Relaxed surfaces of Sr4Bi2O (I4/mmm)

Miller indices refer to the conventional cell with roughly a = 5.0 Å, c = 17.8 Å. A slab's termination, or an adsorbate's site, needn't be the most stable one. Unless it was free, the lattice is the bulk crystal's, which may come from another functional.

A (001) slab (4 Bi, 2 O and 8 Sr atoms), relaxed in r2SCAN:
14
Lattice="5.0252 0 0 0 5.0252 0 0 0 30.0318" pbc="T T F"
Sr 0 0 7.756
Bi 2.513 2.513 8.075
O 0 0 10.33
Sr 2.513 0 10.507
Sr 0 2.513 10.507
Bi 2.513 2.513 13.02
Sr 0 0 13.617
Sr 2.513 2.513 16.415
Bi 0 0 17.011
Sr 2.513 0 19.525
Sr 0 2.513 19.525
O 2.513 2.513 19.702
Bi 0 0 21.957
Sr 2.513 2.513 22.276
